Relaxed surfaces of FeRhSb6 (C2/m)

Miller indices refer to the conventional cell with roughly a = 13.1 Å, b = 9.3 Å, c = 9.3 Å, beta = 134.9°. A slab's termination, or an adsorbate's site, needn't be the most stable one. Unless it was free, the lattice is the bulk crystal's, which may come from another functional.

A (010) slab with C added as an adsorbate (1 C, 4 Fe, 4 Rh and 24 Sb atoms, net moment 1.1 μB), relaxed in RPBE with the first 18 atoms held:
33
Lattice="9.3565 0 0 -0.0213 9.3632 0 0 0 23.7026" pbc="T T F"
Sb 7.775 0.047 6.606
Sb 1.575 9.3 6.6
Sb 4.728 3.182 7.429
Sb 4.611 6.182 7.44
Sb 1.424 4.716 7.672
Sb 7.919 4.651 7.68
Rh 2.357 2.261 8.206
Fe 6.992 2.314 8.206
Fe 2.347 7.054 8.204
Rh 6.983 7.104 8.21
Sb 9.308 1.517 9.009
Sb 0.033 7.845 9.015
Sb 6.102 0.069 9.104
Sb 3.237 9.296 9.102
Sb 3.188 3.192 10.599
Sb 6.224 3.218 10.604
Sb 3.112 6.145 10.598
Sb 6.148 6.172 10.604
Sb 6.071 0.056 12.108
Sb 9.31 1.504 12.138
Sb 0.015 7.84 12.108
Sb 3.171 9.321 12.136
Rh 2.333 2.283 13.012
Fe 7 2.309 12.973
Rh 7 7.095 12.971
Fe 2.324 7.082 13.06
Sb 1.377 4.713 13.448
Sb 7.932 4.645 13.539
Sb 4.734 3.193 13.747
Sb 4.65 6.108 13.748
C 1.968 8.244 14.206
Sb 7.841 0.174 14.585
Sb 1.474 0.766 15.126

A (010) slab (4 Fe, 4 Rh and 24 Sb atoms, net moment 0.2 μB), relaxed in RPBE with the first 18 atoms held:
32
Lattice="9.3565 0 0 -0.0213 9.3632 0 0 0 23.7026" pbc="T T F"
Sb 7.775 0.047 6.606
Sb 1.575 9.3 6.6
Sb 4.728 3.182 7.429
Sb 4.611 6.182 7.44
Sb 1.424 4.716 7.672
Sb 7.919 4.651 7.68
Rh 2.357 2.261 8.206
Fe 6.992 2.314 8.206
Fe 2.347 7.054 8.204
Rh 6.983 7.104 8.21
Sb 9.308 1.517 9.009
Sb 0.033 7.845 9.015
Sb 6.102 0.069 9.104
Sb 3.237 9.296 9.102
Sb 3.188 3.192 10.599
Sb 6.224 3.218 10.604
Sb 3.112 6.145 10.598
Sb 6.148 6.172 10.604
Sb 6.097 0.068 12.096
Sb 3.229 9.291 12.095
Sb 9.299 1.515 12.188
Sb 0.026 7.844 12.196
Rh 2.349 2.257 12.993
Fe 6.986 2.314 13.003
Fe 2.343 7.043 13
Rh 6.979 7.103 12.999
Sb 7.912 4.649 13.546
Sb 1.416 4.707 13.55
Sb 4.718 3.178 13.761
Sb 4.611 6.183 13.776
Sb 7.757 0.054 14.604
Sb 1.55 9.323 14.598

A (010) slab with Sb14 beyond the crystal's formula (4 Fe, 4 Rh and 38 Sb atoms, net moment 0.2 μB), relaxed in r2SCAN:
46
Lattice="9.2499 0 0 -0.0566 9.2543 0 0 0 32.8494" pbc="T T F"
Sb 6.699 2.264 9.457
Sb 0.124 1.69 10.236
Sb 9.182 8.063 10.255
Sb 2.988 8.636 10.435
Sb 6.154 8.874 10.393
Sb 3.038 3.124 11.645
Sb 6.117 6.058 11.814
Sb 3.214 6.117 11.915
Sb 5.924 3.232 11.99
Sb 9.175 1.566 13.149
Sb -0.014 7.794 13.167
Sb 6.081 0.019 13.305
Sb 3.113 9.234 13.289
Rh 2.285 2.359 14.043
Fe 6.912 2.311 14.108
Rh 6.903 6.938 14.137
Fe 2.263 6.953 14.144
Sb 7.778 4.597 14.944
Sb 1.41 4.671 14.929
Sb 4.616 3.143 14.975
Sb 4.56 6.122 14.98
Sb 1.479 1.424 16.384
Sb 7.768 1.459 16.397
Sb 1.425 7.795 16.453
Sb 7.714 7.83 16.466
Sb 4.633 3.133 17.869
Sb 7.783 4.584 17.92
Sb 1.415 4.657 17.905
Sb 4.577 6.111 17.874
Rh 2.29 2.316 18.713
Fe 6.93 2.301 18.706
Fe 2.281 6.943 18.741
Rh 6.909 6.895 18.807
Sb 3.113 9.235 19.544
Sb 6.08 0.02 19.561
Sb 9.207 1.46 19.682
Sb 0.019 7.688 19.7
Sb 5.979 3.137 20.934
Sb 3.269 6.022 20.859
Sb 3.077 3.196 21.035
Sb 6.156 6.131 21.205
Sb 6.205 0.618 22.414
Sb 3.039 0.38 22.456
Sb 0.011 1.191 22.594
Sb 9.069 7.565 22.613
Sb 2.494 6.99 23.392

A (010) slab with Sb16 beyond the crystal's formula (4 Fe, 4 Rh and 40 Sb atoms, net moment 0.4 μB), relaxed in r2SCAN:
48
Lattice="9.2499 0 0 -0.0566 9.2543 0 0 0 29.9634" pbc="T T F"
Sb 9.152 2.368 8.41
Sb 9.047 7.001 8.434
Sb 2.249 4.588 8.905
Sb 4.284 2.519 9.022
Sb 7.488 4.643 9.01
Sb 4.229 6.79 8.994
Sb 7.011 7.889 10.213
Sb 1.929 1.422 10.297
Sb 1.851 7.766 10.346
Sb 7.291 1.409 10.376
Sb 4.634 3.125 11.815
Sb 1.461 4.647 11.828
Sb 4.526 6.087 11.807
Sb 7.811 4.587 11.888
Rh 6.872 6.942 12.648
Rh 2.291 2.305 12.708
Fe 6.92 2.306 12.656
Fe 2.261 6.935 12.71
Sb 6.067 0.044 13.481
Sb 9.184 1.505 13.537
Sb -0.04 7.792 13.49
Sb 3.119 9.216 13.527
Sb 3.124 3.207 14.998
Sb 6.137 3.165 14.958
Sb 6.069 6.047 14.965
Sb 3.056 6.089 15.005
Sb 6.075 0.038 16.436
Sb 0.009 7.749 16.427
Sb 9.233 1.462 16.473
Sb 3.127 9.21 16.482
Rh 2.322 2.312 17.316
Fe 6.933 2.319 17.254
Fe 2.273 6.949 17.307
Rh 6.903 6.949 17.256
Sb 7.732 4.607 18.135
Sb 1.383 4.668 18.075
Sb 4.56 6.129 18.148
Sb 4.668 3.168 18.156
Sb 7.342 1.488 19.618
Sb 1.902 7.846 19.588
Sb 2.182 1.365 19.75
Sb 7.264 7.833 19.666
Sb 4.909 6.735 20.941
Sb 4.964 2.465 20.97
Sb 1.705 4.611 20.954
Sb 6.945 4.666 21.059
Sb 0.146 2.253 21.53
Sb 0.041 6.886 21.553

A (010) slab with Sb14 beyond the crystal's formula (4 Fe, 4 Rh and 38 Sb atoms, net moment 0.3 μB), relaxed in r2SCAN:
46
Lattice="9.2499 0 0 -0.0566 9.2543 0 0 0 29.9634" pbc="T T F"
Sb 0.164 7.319 8.548
Sb 4.072 5.906 8.827
Sb 4.733 3.075 8.912
Sb 7.481 3.727 8.97
Sb 1.425 4.763 9.001
Sb 7.022 7.887 10.026
Sb 1.588 1.619 10.374
Sb 2.059 8.128 10.433
Sb 7.945 1.382 10.56
Sb 4.481 6.013 11.707
Sb 4.641 3.052 11.798
Sb 7.718 4.578 11.79
Sb 1.365 4.741 11.923
Rh 6.833 6.959 12.495
Fe 6.928 2.292 12.745
Fe 2.281 7.006 12.699
Rh 2.276 2.379 12.769
Sb 9.184 7.826 13.348
Sb 6.04 0.008 13.463
Sb 3.149 0.028 13.558
Sb 9.211 1.529 13.65
Sb 6.093 6.018 14.869
Sb 6.043 3.142 14.991
Sb 3.15 6.113 14.972
Sb 3.1 3.237 15.094
Sb -0.017 7.725 16.313
Sb 6.045 9.227 16.405
Sb 3.154 9.247 16.5
Sb 0.009 1.428 16.615
Rh 6.917 6.875 17.195
Fe 2.266 6.962 17.219
Fe 6.912 2.248 17.265
Rh 2.361 2.296 17.469
Sb 7.828 4.513 18.04
Sb 1.476 4.676 18.174
Sb 4.552 6.202 18.166
Sb 4.713 3.241 18.257
Sb 1.249 7.873 19.403
Sb 7.134 1.126 19.531
Sb 7.605 7.635 19.59
Sb 2.171 1.367 19.938
Sb 7.768 4.491 20.962
Sb 1.712 5.527 20.993
Sb 5.122 3.349 21.136
Sb 4.46 6.18 21.052
Sb 9.029 1.935 21.416

A (010) slab with Sb10 beyond the crystal's formula (4 Fe, 4 Rh and 34 Sb atoms), relaxed in r2SCAN:
42
Lattice="9.2499 0 0 -0.0566 9.2543 0 0 0 26.577" pbc="T T F"
Sb 1.558 4.286 7.395
Sb 7.65 4.968 7.395
Sb 4.604 4.625 7.581
Sb 7.718 1.608 8.594
Sb 1.476 7.646 8.596
Sb 1.377 1.509 8.658
Sb 7.815 7.743 8.657
Sb 4.637 3.143 10.086
Sb 4.559 6.108 10.086
Sb 7.783 4.589 10.251
Sb 1.413 4.663 10.25
Fe 6.93 2.284 10.942
Fe 2.265 6.967 10.943
Rh 2.295 2.299 10.988
Rh 6.899 6.954 10.988
Sb 6.064 0.038 11.795
Sb 9.21 1.472 11.818
Sb -0.016 7.781 11.817
Sb 3.13 9.215 11.796
Sb 3.149 3.193 13.288
Sb 6.1 3.17 13.288
Sb 3.093 6.084 13.289
Sb 6.044 6.061 13.289
Sb 6.064 0.039 14.781
Sb 9.209 1.474 14.76
Sb -0.017 7.782 14.759
Sb 3.129 9.217 14.782
Rh 2.294 2.3 15.589
Fe 6.928 2.287 15.634
Fe 2.263 6.97 15.635
Rh 6.899 6.956 15.589
Sb 7.78 4.591 16.327
Sb 1.411 4.665 16.326
Sb 4.634 3.146 16.491
Sb 4.557 6.111 16.49
Sb 1.378 1.511 17.92
Sb 7.816 7.746 17.919
Sb 7.718 1.608 17.981
Sb 1.475 7.646 17.983
Sb 4.589 4.629 18.996
Sb 1.543 4.287 19.182
Sb 7.636 4.969 19.181

A (010) slab with Sb12 beyond the crystal's formula (4 Fe, 4 Rh and 36 Sb atoms), relaxed in r2SCAN:
44
Lattice="9.2499 0 0 -0.0566 9.2543 0 0 0 26.577" pbc="T T F"
Sb 5.24 3.339 7.133
Sb 3.952 5.916 7.132
Sb 1.534 4.324 7.368
Sb 7.657 4.931 7.368
Sb 1.503 1.482 8.637
Sb 7.69 7.773 8.637
Sb 7.827 1.559 8.693
Sb 1.367 7.696 8.693
Sb 4.703 3.124 10.006
Sb 4.491 6.132 10.005
Sb 7.78 4.599 10.257
Sb 1.413 4.656 10.256
Rh 2.345 2.294 10.97
Fe 6.958 2.296 10.983
Fe 2.236 6.96 10.982
Rh 6.849 6.961 10.97
Sb 6.063 0.048 11.8
Sb -0.007 1.471 11.811
Sb 9.2 7.783 11.812
Sb 3.131 9.207 11.799
Sb 3.174 3.183 13.289
Sb 6.125 3.191 13.289
Sb 3.069 6.063 13.288
Sb 6.019 6.072 13.288
Sb 6.063 0.047 14.778
Sb -0.007 1.471 14.765
Sb 9.2 7.783 14.766
Sb 3.131 9.206 14.777
Rh 2.345 2.293 15.607
Fe 6.958 2.295 15.595
Fe 2.235 6.959 15.594
Rh 6.848 6.96 15.607
Sb 7.78 4.598 16.321
Sb 1.414 4.655 16.32
Sb 4.702 3.122 16.572
Sb 4.49 6.13 16.571
Sb 1.503 1.481 17.94
Sb 7.826 1.558 17.884
Sb 1.367 7.695 17.884
Sb 7.69 7.772 17.94
Sb 1.536 4.323 19.209
Sb 7.66 4.93 19.209
Sb 5.241 3.339 19.445
Sb 3.953 5.916 19.444

A (010) slab with Sb16 beyond the crystal's formula (8 Fe, 8 Rh and 64 Sb atoms, net moment 1.2 μB), relaxed in r2SCAN:
80
Lattice="9.2499 0 0 -0.1133 18.5086 0 0 0 26.577" pbc="T T F"
Sb 4.814 3.226 7.14
Sb 4.374 6.03 7.142
Sb 7.574 3.749 7.26
Sb 1.615 5.504 7.266
Sb 1.455 10.797 8.527
Sb 7.627 16.97 8.536
Sb 1.562 1.454 8.587
Sb 7.636 7.851 8.607
Sb 1.282 17.094 8.741
Sb 1.271 7.872 8.848
Sb 7.79 10.723 8.755
Sb 7.926 1.386 8.85
Sb 4.686 3.124 10.046
Sb 4.51 6.135 10.046
Sb 7.766 4.583 10.089
Sb 1.425 4.675 10.095
Sb 4.594 12.437 10.207
Sb 4.522 15.292 10.197
Sb 1.285 13.897 10.462
Sb 7.809 13.836 10.642
Rh 2.343 2.322 10.936
Rh 6.853 6.935 10.939
Rh 2.235 11.524 10.946
Fe 2.24 16.173 10.93
Fe 6.958 2.315 11.028
Fe 2.238 6.94 11.03
Fe 6.855 11.584 10.99
Rh 6.864 16.219 10.954
Sb 6.089 0.042 11.801
Sb 0.014 1.525 11.835
Sb 9.184 7.73 11.833
Sb 3.118 9.203 11.802
Sb 5.998 9.279 11.779
Sb 9.138 10.674 11.77
Sb -0.044 17.085 11.766
Sb 3.097 18.501 11.789
Sb 3.123 3.22 13.29
Sb 6.059 3.164 13.287
Sb 6.07 6.034 13.287
Sb 3.134 6.09 13.29
Sb 3.061 12.434 13.275
Sb 6.014 12.437 13.308
Sb 3.066 15.326 13.269
Sb 6.019 15.329 13.302
Sb 0.01 1.524 14.744
Sb 9.179 7.729 14.742
Sb 6.075 0.051 14.775
Sb 3.105 9.213 14.776
Sb 5.983 9.262 14.788
Sb 9.124 10.677 14.811
Sb -0.058 17.089 14.807
Sb 3.082 18.484 14.798
Fe 6.956 2.315 15.547
Fe 2.235 6.94 15.549
Rh 2.34 2.319 15.638
Rh 6.85 6.932 15.641
Rh 2.216 11.544 15.623
Fe 6.84 11.589 15.647
Fe 2.225 16.179 15.587
Rh 6.845 16.239 15.631
Sb 1.271 13.927 15.935
Sb 7.795 13.866 16.115
Sb 4.558 12.471 16.38
Sb 4.486 15.326 16.37
Sb 4.683 3.12 16.531
Sb 7.768 4.579 16.482
Sb 1.427 4.671 16.488
Sb 4.508 6.13 16.531
Sb 7.922 1.382 17.729
Sb 1.267 7.868 17.727
Sb 7.798 10.669 17.836
Sb 1.29 17.04 17.822
Sb 1.558 1.404 17.97
Sb 7.632 7.8 17.99
Sb 1.453 10.793 18.041
Sb 7.625 16.966 18.05
Sb 7.579 3.751 19.311
Sb 1.62 5.505 19.317
Sb 4.819 3.224 19.435
Sb 4.379 6.028 19.437

A (010) slab with Sb16 beyond the crystal's formula (8 Fe, 8 Rh and 64 Sb atoms, net moment 1.6 μB), relaxed in r2SCAN:
80
Lattice="13.1246 0 0 -0.0064 13.0445 0 0 0 32.8494" pbc="T T F"
Sb 9.763 6.534 9.497
Sb 5.907 7.617 10.211
Sb 7.428 5.127 10.313
Sb 8.427 8.965 10.359
Sb 0.054 4.332 11.695
Sb 13.056 8.652 11.717
Sb 4.34 0.069 11.802
Sb 6.575 1.978 11.839
Sb 6.444 11.102 11.814
Sb 8.65 13.016 11.798
Sb 11.202 6.425 11.948
Sb 1.922 6.564 11.901
Sb 5.518 7.572 13.095
Sb 7.655 5.466 13.173
Sb 12.087 0.984 13.329
Sb 8.79 8.722 13.27
Sb 1.023 12.067 13.368
Sb 4.258 4.27 13.524
Sb 10.746 10.763 13.688
Sb 2.373 2.295 13.784
Fe 3.291 6.548 14.05
Fe 3.247 0.011 14.134
Rh 6.582 3.249 14.127
Rh 0.009 3.265 14.119
Fe 9.834 6.507 14.091
Rh 6.532 9.804 14.088
Rh 13.081 9.786 14.133
Fe 9.873 13.019 14.108
Sb 5.493 1.009 14.939
Sb 8.855 2.213 14.91
Sb 10.85 4.292 14.945
Sb 1.056 5.533 14.904
Sb 2.26 8.766 14.938
Sb 4.258 10.832 14.907
Sb 7.619 12.027 14.915
Sb 12.032 7.544 14.991
Sb 0.023 2.043 16.443
Sb 6.537 4.48 16.406
Sb 4.486 6.516 16.388
Sb 8.634 6.544 16.389
Sb 6.591 8.573 16.379
Sb 2.073 0.007 16.461
Sb 13.086 10.994 16.47
Sb 11.043 13.023 16.46
Sb 5.504 0.99 17.945
Sb 8.833 2.23 17.905
Sb 10.829 4.309 17.94
Sb 1.066 5.513 17.91
Sb 12.058 7.54 17.934
Sb 2.294 8.735 17.942
Sb 4.292 10.801 17.911
Sb 7.646 12.023 17.858
Rh 6.55 3.257 18.731
Rh 13.102 3.273 18.722
Fe 3.312 6.512 18.715
Fe 9.804 6.548 18.741
Rh 6.596 9.781 18.716
Fe 9.85 0.015 18.758
Rh 0.02 9.762 18.761
Fe 3.261 13.019 18.799
Sb 4.186 4.227 19.065
Sb 8.931 8.804 19.162
Sb 2.301 2.253 19.326
Sb 7.597 5.539 19.521
Sb 5.53 7.5 19.481
Sb 10.887 10.845 19.579
Sb 12.029 1.056 19.677
Sb 1.035 11.995 19.755
Sb 8.482 0.097 20.902
Sb 4.631 13.003 20.948
Sb 13.108 4.544 21.01
Sb 2.219 6.453 21.047
Sb 0.109 8.464 21.035
Sb 11.027 6.551 21.052
Sb 6.621 10.915 21.132
Sb 6.505 2.19 21.155
Sb 12.256 1.395 22.536
Sb 11.25 10.602 22.491
Sb 0.646 11.95 22.639
Sb 9.914 13.033 23.352

A (010) slab with H added as an adsorbate (4 Fe, 1 H, 4 Rh and 24 Sb atoms, net moment 1.8 μB), relaxed in RPBE with the first 18 atoms held:
33
Lattice="9.3565 0 0 -0.0213 9.3632 0 0 0 23.7026" pbc="T T F"
Sb 7.775 0.047 6.606
Sb 1.575 9.3 6.6
Sb 4.728 3.182 7.429
Sb 4.611 6.182 7.44
Sb 1.424 4.716 7.672
Sb 7.919 4.651 7.68
Rh 2.357 2.261 8.206
Fe 6.992 2.314 8.206
Fe 2.347 7.054 8.204
Rh 6.983 7.104 8.21
Sb 9.308 1.517 9.009
Sb 0.033 7.845 9.015
Sb 6.102 0.069 9.104
Sb 3.237 9.296 9.102
Sb 3.188 3.192 10.599
Sb 6.224 3.218 10.604
Sb 3.112 6.145 10.598
Sb 6.148 6.172 10.604
Sb 6.106 0.076 12.114
Sb 0.038 7.837 12.134
Sb 3.233 9.284 12.114
Sb 9.323 1.487 12.209
Rh 2.374 2.256 12.984
Fe 7.007 2.33 12.992
Rh 6.997 7.117 12.99
Fe 2.314 7.071 13.084
Sb 1.393 4.693 13.38
Sb 7.93 4.667 13.569
Sb 4.627 6.187 13.746
Sb 4.735 3.211 13.791
H 1.762 6.829 14.501
Sb 7.849 9.354 14.588
Sb 1.673 9.299 14.66

A (010) slab with H added as an adsorbate (4 Fe, 1 H, 4 Rh and 24 Sb atoms, net moment 2.1 μB), relaxed in RPBE with the first 18 atoms held:
33
Lattice="9.3565 0 0 -0.0213 9.3632 0 0 0 23.7026" pbc="T T F"
Sb 7.775 0.047 6.606
Sb 1.575 9.3 6.6
Sb 4.728 3.182 7.429
Sb 4.611 6.182 7.44
Sb 1.424 4.716 7.672
Sb 7.919 4.651 7.68
Rh 2.357 2.261 8.206
Fe 6.992 2.314 8.206
Fe 2.347 7.054 8.204
Rh 6.983 7.104 8.21
Sb 9.308 1.517 9.009
Sb 0.033 7.845 9.015
Sb 6.102 0.069 9.104
Sb 3.237 9.296 9.102
Sb 3.188 3.192 10.599
Sb 6.224 3.218 10.604
Sb 3.112 6.145 10.598
Sb 6.148 6.172 10.604
Sb 6.126 0.071 12.139
Sb 9.272 1.545 12.125
Sb 3.233 9.298 12.118
Sb -0.003 7.875 12.221
Rh 2.322 2.272 12.967
Fe 6.972 2.337 13.021
Fe 2.314 7.029 12.974
Rh 6.947 7.068 12.992
Sb 7.903 4.641 13.496
Sb 1.38 4.713 13.533
Sb 4.69 3.202 13.729
Sb 4.568 6.152 13.789
H 7.244 8.134 14.341
Sb 1.369 0.139 14.581
Sb 7.694 0.771 14.903

A (010) slab with H added as an adsorbate (4 Fe, 1 H, 4 Rh and 24 Sb atoms, net moment 0.1 μB), relaxed in RPBE with the first 18 atoms held:
33
Lattice="9.3565 0 0 -0.0213 9.3632 0 0 0 23.7026" pbc="T T F"
Sb 7.775 0.047 6.606
Sb 1.575 9.3 6.6
Sb 4.728 3.182 7.429
Sb 4.611 6.182 7.44
Sb 1.424 4.716 7.672
Sb 7.919 4.651 7.68
Rh 2.357 2.261 8.206
Fe 6.992 2.314 8.206
Fe 2.347 7.054 8.204
Rh 6.983 7.104 8.21
Sb 9.308 1.517 9.009
Sb 0.033 7.845 9.015
Sb 6.102 0.069 9.104
Sb 3.237 9.296 9.102
Sb 3.188 3.192 10.599
Sb 6.224 3.218 10.604
Sb 3.112 6.145 10.598
Sb 6.148 6.172 10.604
Sb 6.09 0.073 12.088
Sb 3.219 9.303 12.098
Sb 9.296 1.526 12.165
Sb 0.013 7.858 12.21
Rh 2.334 2.267 12.977
Fe 6.999 2.305 12.979
Fe 2.34 7.051 12.989
Rh 6.953 7.107 13
Sb 7.892 4.643 13.538
Sb 1.42 4.709 13.5
Sb 4.586 6.214 13.792
Sb 4.705 3.138 13.938
Sb 7.721 0.113 14.602
Sb 1.525 9.355 14.593
H 4.69 3.027 15.673

A (010) slab (6 Fe, 6 Rh and 36 Sb atoms, net moment 1 μB), relaxed in r2SCAN:
48
Lattice="9.2499 0 0 -0.0566 9.2543 0 0 0 28.222" pbc="T T F"
Sb 1.564 0.01 7.85
Sb 7.591 9.23 7.833
Sb 4.602 3.16 8.587
Sb 4.556 6.091 8.582
Sb 1.337 4.607 8.939
Sb 7.826 4.635 8.925
Fe 6.887 2.253 9.395
Fe 2.277 6.986 9.405
Rh 2.292 2.213 9.461
Rh 6.87 7.027 9.455
Sb 9.196 1.456 10.328
Sb -0.037 7.777 10.332
Sb 6.013 0.032 10.422
Sb 3.144 9.209 10.445
Sb 3.111 3.179 11.768
Sb 6.07 3.17 11.779
Sb 3.072 6.094 11.825
Sb 6.042 6.076 11.771
Sb 9.204 1.455 13.274
Sb 0.015 7.733 13.274
Sb 6.068 0.036 13.413
Sb 3.122 9.194 13.449
Rh 2.298 2.314 14.111
Fe 6.923 2.314 14.111
Fe 2.27 6.941 14.111
Rh 6.895 6.941 14.111
Sb 7.778 4.591 14.809
Sb 1.418 4.687 14.773
Sb 4.642 3.172 14.948
Sb 4.525 6.149 14.948
Sb 7.776 1.457 16.443
Sb 1.468 7.788 16.397
Sb 1.486 1.448 16.454
Sb 7.748 7.805 16.451
Sb 7.834 4.595 17.8
Sb 1.396 4.673 17.777
Sb 4.651 3.171 17.894
Sb 4.577 6.104 17.89
Rh 2.305 2.414 18.761
Fe 6.96 2.374 18.827
Fe 2.263 6.895 18.817
Rh 6.92 6.854 18.767
Sb 3.259 0.02 19.283
Sb 5.964 9.247 19.297
Sb -0.005 1.467 19.635
Sb -0.016 7.79 19.64
Sb 3.033 4.617 20.372
Sb 6.199 4.652 20.389

A (10-1) slab (6 Fe, 6 Rh and 36 Sb atoms), relaxed in r2SCAN with the first 16 atoms held:
48
Lattice="9.2547 0 0 0 9.2499 0 0 0 26.839" pbc="T T F"
Sb 4.627 6.087 11.797
Sb 4.627 3.109 11.86
Sb 1.443 4.552 11.877
Sb 7.812 4.552 11.877
Fe 2.314 2.27 12.7
Fe 6.941 2.27 12.7
Rh 2.314 6.895 12.7
Rh 6.941 6.895 12.7
Sb 0 1.431 13.541
Sb 3.184 9.238 13.524
Sb 6.07 9.238 13.524
Sb 0 7.703 13.604
Sb 3.136 3.123 14.986
Sb 6.118 3.123 14.986
Sb 3.136 6.013 15.042
Sb 6.118 6.013 15.042
Sb 0 1.407 7.212
Sb 0 7.736 7.282
Sb 3.242 9.135 7.56
Sb 6.013 9.135 7.559
Fe 2.26 6.901 8.123
Fe 6.995 6.901 8.124
Rh 2.258 2.174 8.198
Rh 6.997 2.174 8.198
Sb 4.627 6.008 8.848
Sb 4.628 3.066 8.909
Sb 1.435 4.552 8.888
Sb 7.82 4.552 8.888
Sb 1.461 7.766 10.408
Sb 7.794 7.766 10.409
Sb 1.469 1.394 10.469
Sb 7.786 1.394 10.469
Sb 0 1.384 16.509
Sb 3.19 9.156 16.527
Sb 6.066 9.155 16.526
Sb 0 7.708 16.578
Rh 2.321 2.242 17.34
Rh 6.933 2.242 17.338
Fe 2.332 6.854 17.363
Fe 6.924 6.853 17.362
Sb 1.371 4.592 17.761
Sb 7.885 4.592 17.758
Sb 4.627 5.961 18.113
Sb 4.627 3.128 18.218
Sb 1.467 7.682 19.636
Sb 7.802 7.695 19.621
Sb 1.444 1.332 19.674
Sb 7.808 1.342 19.679

A (100) slab (6 Fe, 6 Rh and 36 Sb atoms), relaxed in r2SCAN with the first 16 atoms held:
48
Lattice="9.2547 0 0 0 9.2545 0 0 0 26.805" pbc="T T F"
Sb 4.627 3.198 11.849
Sb 4.627 6.081 11.828
Sb 3.136 9.207 11.795
Sb 6.118 9.207 11.795
Rh 2.314 2.299 12.662
Rh 6.941 2.299 12.662
Fe 2.314 6.927 12.662
Fe 6.941 6.927 12.662
Sb 0 1.401 13.476
Sb 1.491 4.646 13.529
Sb 7.764 4.646 13.529
Sb 0 7.772 13.496
Sb 3.184 7.764 14.939
Sb 6.07 7.764 14.939
Sb 3.184 1.491 15.01
Sb 6.07 1.491 15.01
Sb 1.457 4.501 7.25
Sb 7.797 4.5 7.25
Sb 0 7.774 7.458
Sb 0 1.279 7.553
Fe 2.262 2.261 8.106
Fe 6.993 2.26 8.106
Rh 2.258 6.799 8.143
Rh 6.997 6.799 8.143
Sb 4.627 5.952 8.837
Sb 3.155 9.173 8.847
Sb 6.1 9.172 8.847
Sb 4.628 3.077 8.85
Sb 1.425 3.136 10.363
Sb 7.83 3.135 10.363
Sb 1.448 6.069 10.437
Sb 7.807 6.069 10.437
Sb 9.253 1.454 16.479
Sb 1.466 4.592 16.504
Sb 7.789 4.592 16.504
Sb 0 7.834 16.5
Fe 2.327 2.295 17.331
Fe 6.929 2.295 17.329
Rh 2.317 6.942 17.292
Rh 6.937 6.943 17.291
Sb 4.627 5.95 17.673
Sb 4.629 3.225 17.772
Sb 3.207 0.026 18.112
Sb 6.048 0.027 18.106
Sb 1.451 3.194 19.586
Sb 7.814 3.199 19.573
Sb 1.438 6.101 19.65
Sb 7.805 6.106 19.655

A (11-1) slab (4 Fe, 4 Rh and 24 Sb atoms, net moment 0.1 μB), relaxed in r2SCAN with the first 11 atoms held:
32
Lattice="8.0297 0 0 -2.6693 7.5384 0 0 0 26.4277" pbc="T T F"
Fe 4.015 0 11.516
Rh -1.335 3.769 11.516
Sb 0.051 1.792 12.513
Sb 3.649 6.93 12.558
Sb 0.05 5.659 12.714
Sb 3.666 1.295 13.714
Sb 5.309 3.673 13.753
Rh 1.332 1.873 14.788
Sb 1.714 4.477 14.754
Fe 4.012 5.642 14.788
Sb -1.719 6.808 14.821
Sb -1.763 5.114 7.188
Sb -0.129 7.489 7.301
Sb 7.049 0.736 8.22
Fe 1.279 1.894 8.369
Rh 4.03 5.717 8.385
Sb 3.362 3.242 8.534
Sb -0.042 3.951 9.233
Sb 1.653 6.278 9.296
Sb 5.245 1.92 10.275
Sb 1.73 0.571 10.506
Sb 5.343 5.759 10.524
Sb 5.402 0.073 15.778
Sb 7.037 2.417 15.806
Sb -0.009 5.667 16.922
Sb 2.534 2.015 17.133
Sb 4.275 4.455 17.123
Rh 4.085 0.054 17.953
Fe 6.69 3.729 17.97
Sb 5.428 1.927 18.962
Sb 0.916 3.333 19.153
Sb 2.675 5.656 19.181

A (110) slab (4 Fe, 4 Rh and 24 Sb atoms), relaxed in r2SCAN with the first 11 atoms held:
32
Lattice="8.0297 0 0 2.664 7.5402 0 0 0 26.4086" pbc="T T F"
Fe 6.681 1.898 11.501
Rh 3.999 5.668 11.501
Sb 4.383 1.289 12.496
Sb 2.614 3.689 12.547
Sb 7.978 0.021 12.696
Sb 7.044 3.193 13.727
Sb 5.384 5.551 13.712
Sb 8.999 6.346 14.741
Rh 4.001 0.025 14.773
Sb 1.667 1.244 14.804
Fe 9.348 3.795 14.773
Sb 8.088 1.841 7.192
Sb 4.434 7.066 7.276
Sb 3.683 2.576 8.206
Fe 4.042 0.068 8.325
Rh 1.378 3.744 8.375
Sb 7.291 5.196 8.507
Sb 2.676 5.814 9.248
Sb 6.406 0.642 9.264
Sb 5.447 3.827 10.261
Sb 2.675 0.11 10.477
Sb 0.945 2.477 10.512
Sb 5.27 2.045 15.792
Sb 3.6 4.363 15.753
Sb 8.011 0.058 16.919
Sb 8.126 3.964 17.068
Sb 6.384 6.396 17.146
Rh 6.583 1.993 17.946
Fe 3.985 5.654 17.947
Sb 5.263 3.865 18.982
Sb 9.746 5.273 19.085
Sb 5.327 0.062 19.197
